Relaxed structures: P-3m1 HfS2(0001) on P63mc InN(0001)A

4 cells of HfS2(0001) on 4 of InN(0001)A, with [2-1-10] along [11-20]; the film is strained by −2.5% and −2.5% in the plane and +2.4% along its normal. The learned potential PET-MAD placed the film on the substrate, for up to three pairs of terminations. DFT then relaxed up to 6 Å on each side of the interface, with the rest of the substrate held and the rest of the film rigid, and the same atoms of each slab alone.

The interface (16 Hf, 32 In, 32 N and 32 S atoms), relaxed in r2SCAN+rVV10:
112
Lattice="7.0808 0 0 -3.5404 6.1322 0 0 0 57.6" pbc="T T F"
N 3.545 2.076 6.911
N -1.799 5.09 6.915
N 1.802 5.083 6.918
In 1.969 0.907 7.531
In 5.117 0.903 7.529
In 3.544 4.084 7.494
In -0.001 4.304 7.53
N 1.759 1.03 9.687
N 5.324 1.029 9.685
N 0 4.071 9.687
N 3.54 4.085 9.715
In 0 2.042 10.384
In 3.541 2.064 10.367
In -1.789 5.098 10.366
In 1.789 5.098 10.366
N 0 2.044 12.534
N 3.54 2.044 12.534
N -1.77 5.11 12.534
N 1.77 5.11 12.534
In 1.77 1.022 13.228
In 5.311 1.022 13.228
In 0 4.088 13.228
In 3.54 4.088 13.228
N 1.77 1.022 15.395
N 5.311 1.022 15.395
N 0 4.088 15.395
N 3.54 4.088 15.395
In 0 2.044 16.089
In 3.54 2.044 16.089
In -1.77 5.11 16.089
In 1.77 5.11 16.089
N 0 2.044 18.257
N 3.54 2.044 18.257
N -1.77 5.11 18.257
N 1.77 5.11 18.257
In 1.77 1.022 18.951
In 5.311 1.022 18.951
In 0 4.088 18.951
In 3.54 4.088 18.951
N 1.77 1.022 21.118
N 5.311 1.022 21.118
N 0 4.088 21.118
N 3.54 4.088 21.118
In 0 2.044 21.812
In 3.54 2.044 21.812
In -1.77 5.11 21.812
In 1.77 5.11 21.812
N -0.009 2.048 23.991
N 3.538 2.048 24.005
N -1.746 5.118 24.001
N 1.78 5.12 24.001
In 1.757 1.033 24.644
In 3.557 4.1 24.625
In 5.311 1.03 24.66
In 0.021 4.083 24.652
N 1.729 1.042 26.837
N 3.589 4.117 26.819
N 5.295 1.035 26.868
N 0.05 4.078 26.854
In 3.515 2.065 27.449
In -1.717 5.132 27.418
In 1.815 5.123 27.486
In -0.039 2.048 27.582
S 2.097 2.799 29.649
N 0.447 2.413 29.724
S -0.312 5.778 29.765
S 4.817 2.801 29.919
S 3.111 5.744 29.882
Hf 1.364 0.884 31.119
Hf -0.318 3.719 31.266
Hf 4.94 0.724 31.437
Hf 3.289 3.851 31.655
S -0.33 1.728 32.798
S 3.133 1.699 32.837
S -1.998 4.957 32.79
S 1.351 4.803 32.852
S 1.44 2.785 35.811
S 4.981 2.785 35.811
S -0.33 5.851 35.811
S 3.21 5.851 35.811
Hf 1.44 0.741 37.29
Hf 4.981 0.741 37.29
Hf -0.33 3.807 37.29
Hf 3.211 3.807 37.29
S -0.33 1.763 38.769
S 3.21 1.763 38.769
S -2.1 4.829 38.769
S 1.44 4.829 38.769
S 1.44 2.785 41.838
S 4.981 2.785 41.838
S -0.33 5.851 41.838
S 3.21 5.851 41.838
Hf 1.44 0.741 43.317
Hf 4.981 0.741 43.317
Hf -0.33 3.807 43.317
Hf 3.211 3.807 43.317
S -0.33 1.763 44.796
S 3.21 1.763 44.796
S -2.1 4.829 44.796
S 1.44 4.829 44.796
S 1.435 2.777 47.811
S 4.975 2.777 47.811
S -0.335 5.843 47.811
S 3.205 5.843 47.811
Hf 1.433 0.726 49.287
Hf 4.973 0.726 49.287
Hf -0.337 3.792 49.287
Hf 3.203 3.792 49.287
S -0.334 1.754 50.765
S 3.206 1.754 50.765
S -2.105 4.82 50.765
S 1.436 4.82 50.765

The strained slab of P-3m1 HfS2(0001) alone (16 Hf and 32 S atoms), relaxed in r2SCAN+rVV10:
48
Lattice="7.0808 0 0 -3.5404 6.1322 0 0 0 34.56" pbc="T T F"
S 1.448 2.781 6.819
S 4.989 2.781 6.819
S -0.322 5.848 6.819
S 3.218 5.848 6.819
Hf 1.45 0.737 8.298
Hf 4.99 0.737 8.298
Hf -0.32 3.803 8.298
Hf 3.22 3.803 8.298
S -0.322 1.759 9.773
S 3.218 1.759 9.773
S -2.092 4.825 9.773
S 1.448 4.825 9.773
S 1.449 2.778 12.786
S 4.989 2.778 12.786
S -0.321 5.844 12.786
S 3.219 5.844 12.786
Hf 1.449 0.734 14.265
Hf 4.989 0.734 14.265
Hf -0.321 3.8 14.265
Hf 3.219 3.8 14.265
S -0.322 1.756 15.744
S 3.219 1.756 15.744
S -2.092 4.822 15.744
S 1.449 4.822 15.744
S 1.449 2.778 18.814
S 4.989 2.778 18.814
S -0.321 5.844 18.814
S 3.219 5.844 18.814
Hf 1.449 0.734 20.292
Hf 4.989 0.734 20.292
Hf -0.321 3.8 20.292
Hf 3.219 3.8 20.292
S -0.322 1.756 21.771
S 3.219 1.756 21.771
S -2.092 4.822 21.771
S 1.449 4.822 21.771
S 1.444 2.77 24.787
S 4.984 2.77 24.787
S -0.327 5.836 24.787
S 3.214 5.836 24.787
Hf 1.442 0.719 26.262
Hf 4.982 0.719 26.262
Hf -0.329 3.785 26.262
Hf 3.212 3.785 26.262
S -0.326 1.747 27.741
S 3.214 1.747 27.741
S -2.096 4.813 27.741
S 1.444 4.813 27.741

The interface (16 Hf, 32 In, 32 N and 32 S atoms), relaxed in r2SCAN+rVV10:
112
Lattice="7.0808 0 0 -3.5404 6.1322 0 0 0 60.48" pbc="T T F"
In 5.3 1.017 7.12
N 5.31 1.019 9.311
N 1.77 1.018 9.526
N -0.001 4.084 9.521
N 3.542 4.084 9.526
In -1.77 5.106 9.933
In 0.01 2.048 9.988
In 3.529 2.047 9.992
In 1.77 5.094 9.99
N -0.009 2.038 12.189
N 3.55 2.038 12.191
N -1.771 5.11 12.175
N 1.77 5.12 12.191
In 1.77 1.017 12.808
In 5.311 1.021 12.84
In -0.004 4.089 12.809
In 3.545 4.089 12.809
N 1.77 1.022 14.997
N 5.311 1.022 14.997
N 0 4.088 14.997
N 3.54 4.088 14.997
In 0 2.044 15.691
In 3.54 2.044 15.691
In -1.77 5.11 15.691
In 1.77 5.11 15.691
N 0 2.044 17.859
N 3.54 2.044 17.859
N -1.77 5.11 17.859
N 1.77 5.11 17.859
In 1.77 1.022 18.553
In 5.311 1.022 18.553
In 0 4.088 18.553
In 3.54 4.088 18.553
N 1.77 1.022 20.72
N 5.311 1.022 20.72
N 0 4.088 20.72
N 3.54 4.088 20.72
In 0 2.044 21.414
In 3.54 2.044 21.414
In -1.77 5.11 21.414
In 1.77 5.11 21.414
N 0 2.044 23.582
N 3.54 2.044 23.582
N -1.77 5.11 23.582
N 1.77 5.11 23.582
In 1.77 1.022 24.276
In 5.311 1.022 24.276
In 0 4.088 24.276
In 3.54 4.088 24.276
N 1.77 1.029 26.447
N 5.311 1.023 26.418
N 0.005 4.087 26.447
N 3.535 4.087 26.447
In -1.77 5.112 27.067
In -0.025 2.031 27.154
In 3.565 2.031 27.155
In 1.77 5.14 27.154
N 0.023 2.06 29.295
N 3.518 2.06 29.295
N -1.77 5.113 29.306
N 1.77 5.088 29.294
In 1.77 1.047 29.79
In 0.019 4.081 29.789
In 3.521 4.08 29.79
S 1.771 1.03 32.509
S 5.311 1.026 32.502
S 0.004 4.09 32.511
S 3.538 4.09 32.509
Hf 3.566 0.017 34.015
Hf 7.058 0.018 34.015
Hf 5.312 3.043 34.015
Hf 1.772 3.07 34.041
S 3.538 2.05 35.49
S 0.004 2.051 35.494
S -1.77 5.115 35.451
S 1.77 5.111 35.494
S 1.773 1.029 38.453
S 5.313 1.029 38.453
S 0.002 4.095 38.453
S 3.543 4.095 38.453
Hf 0.003 0.007 39.932
Hf 3.543 0.007 39.932
Hf -1.767 3.073 39.932
Hf 1.773 3.073 39.932
S 0.002 2.051 41.411
S 3.543 2.051 41.411
S -1.768 5.117 41.411
S 1.772 5.117 41.411
S 1.773 1.029 44.48
S 5.313 1.029 44.48
S 0.002 4.095 44.48
S 3.543 4.095 44.48
Hf 0.003 0.007 45.959
Hf 3.543 0.007 45.959
Hf -1.767 3.073 45.959
Hf 1.773 3.073 45.959
S 0.002 2.051 47.438
S 3.543 2.051 47.438
S -1.768 5.117 47.438
S 1.772 5.117 47.438
S 1.777 1.021 50.454
S 5.317 1.021 50.454
S 0.007 4.087 50.454
S 3.547 4.087 50.454
Hf -1.758 3.059 51.929
Hf 1.782 3.059 51.929
Hf -3.528 6.125 51.929
Hf 0.012 6.125 51.929
S 0.008 2.043 53.407
S 3.548 2.043 53.407
S -1.762 5.109 53.407
S 1.778 5.109 53.407
